Relaxed crystal structures

Zr4Co7Ga6 (Im-3m), relaxed in r2SCAN:
{"group": "Im-3m", "cell": {"a": 7.926}, "sites": [["Zr", "8c", 0.25, 0.25, 0.25], ["Co", "2a", 0, 0, 0], ["Co", "12d", 0.25, 0, 0.5], ["Ga", "12e", 0.3128, 0, 0]]}

Zr2CdAl (P4/mmm), relaxed in r2SCAN:
{"group": "P4/mmm", "cell": {"a": 3.02, "c": 8.866}, "sites": [["Zr", "2g", 0, 0, 0.271], ["Cd", "1c", 0.5, 0.5, 0], ["Al", "1d", 0.5, 0.5, 0.5]]}

Zr2CdAl (P4/mmm), relaxed in r2SCAN:
{"group": "P4/mmm", "cell": {"a": 4.389, "c": 4.228}, "sites": [["Zr", "2e", 0, 0.5, 0.5], ["Cd", "1a", 0, 0, 0], ["Al", "1c", 0.5, 0.5, 0]]}

Zr6Cu7Zn16 (Fm-3m), relaxed in PBEsol:
{"group": "Fm-3m", "cell": {"a": 11.92}, "sites": [["Zr", "24e", 0.3042, 0, 0], ["Cu", "4a", 0, 0, 0], ["Cu", "24d", 0, 0.25, 0.25], ["Zn", "32f", 0.1199, 0.1199, 0.1199], ["Zn", "32f", 0.3323, 0.3323, 0.3323]]}
